Relaxed structures: SrCa5P3At3

In SrCa5P3At3 at 6 GPa, every P atom was replaced by As or Sb. Each began in the structure of SrCa5P3At3, and the atoms and the lattice relaxed at 6 GPa within its symmetry.

SrCa5P3At3 (Cm), at 6 GPa, relaxed in rSCAN (VASP):
{"group": "Cm", "cell": {"a": 7.292, "b": 12.634, "c": 7.645, "beta": 108.57}, "sites": [["At", "2a", 0.4906, 0, 0.5037], ["At", "4b", 0.0069, 0.1717, 0.5047], ["Ca", "2a", 0.2698, 0, 0.8089], ["Ca", "4b", 0.2288, 0.1674, 0.1859], ["Ca", "4b", 0.2693, 0.3356, 0.8083], ["P", "2a", 0.004, 0, 0.9963], ["P", "4b", 0.4956, 0.1692, 0.9945], ["Sr", "2a", 0.2344, 0.5, 0.2042]]}

SrCa5As3At3 (Cm), at 6 GPa, relaxed in r2SCAN (our DFT code):
{"group": "Cm", "cell": {"a": 7.418, "b": 12.848, "c": 7.658, "beta": 108.86}, "sites": [["As", "2a", 0.0039, 0, 0.9965], ["As", "4b", 0.4956, 0.1691, 0.9943], ["At", "2a", 0.4901, 0, 0.5033], ["At", "4b", 0.007, 0.1719, 0.5045], ["Ca", "2a", 0.2684, 0, 0.804], ["Ca", "4b", 0.2306, 0.1675, 0.1907], ["Ca", "4b", 0.2677, 0.3357, 0.8038], ["Sr", "2a", 0.2361, 0.5, 0.2096]]}

SrCa5As3At3 (Cm), at 6 GPa, relaxed in PBEsol (our DFT code):
{"group": "Cm", "cell": {"a": 7.324, "b": 12.688, "c": 7.556, "beta": 108.88}, "sites": [["As", "2a", 0.0041, 0, 0.9975], ["As", "4b", 0.4955, 0.169, 0.9938], ["At", "2a", 0.489, 0, 0.5031], ["At", "4b", 0.0075, 0.1723, 0.5048], ["Ca", "2a", 0.267, 0, 0.8021], ["Ca", "4b", 0.2314, 0.1677, 0.1926], ["Ca", "4b", 0.2674, 0.3362, 0.8018], ["Sr", "2a", 0.2363, 0.5, 0.2113]]}

SrCa5Sb3At3 (Cm), at 6 GPa, relaxed in r2SCAN (our DFT code):
{"group": "Cm", "cell": {"a": 7.784, "b": 13.481, "c": 7.669, "beta": 109.8}, "sites": [["At", "2a", 0.0111, 0.5, 0.4977], ["At", "4b", 0.4927, 0.3277, 0.496], ["Ca", "2a", 0.2366, 0.5, 0.2112], ["Ca", "4b", 0.2375, 0.164, 0.2113], ["Ca", "4b", 0.2643, 0.3324, 0.7938], ["Sb", "2a", 0.4965, 0.5, 0.0034], ["Sb", "4b", 0.0042, 0.3312, 0.0056], ["Sr", "2a", 0.2585, 0, 0.7742]]}

SrCa5Sb3At3 (Cm), at 6 GPa, relaxed in PBEsol (our DFT code):
{"group": "Cm", "cell": {"a": 7.691, "b": 13.324, "c": 7.526, "beta": 109.95}, "sites": [["At", "2a", 0.0126, 0.5, 0.4979], ["At", "4b", 0.4919, 0.3273, 0.4954], ["Ca", "2a", 0.2385, 0.5, 0.2139], ["Ca", "4b", 0.2379, 0.1633, 0.214], ["Ca", "4b", 0.2631, 0.3319, 0.7912], ["Sb", "2a", 0.4959, 0.5, 0.0018], ["Sb", "4b", 0.0045, 0.3313, 0.0067], ["Sr", "2a", 0.2583, 0, 0.7718]]}

SrCa5Sb3At3 (Cm), at 6 GPa, relaxed in rSCAN (VASP):
{"group": "Cm", "cell": {"a": 7.788, "b": 13.495, "c": 7.667, "beta": 109.81}, "sites": [["At", "2a", 0.4886, 0, 0.5024], ["At", "4b", 0.0074, 0.1724, 0.5045], ["Ca", "2a", 0.2632, 0, 0.7877], ["Ca", "4b", 0.2357, 0.1679, 0.2066], ["Ca", "4b", 0.2626, 0.3363, 0.7879], ["Sb", "2a", 0.0038, 0, 0.9971], ["Sb", "4b", 0.4957, 0.1687, 0.9943], ["Sr", "2a", 0.2415, 0.5, 0.2263]]}
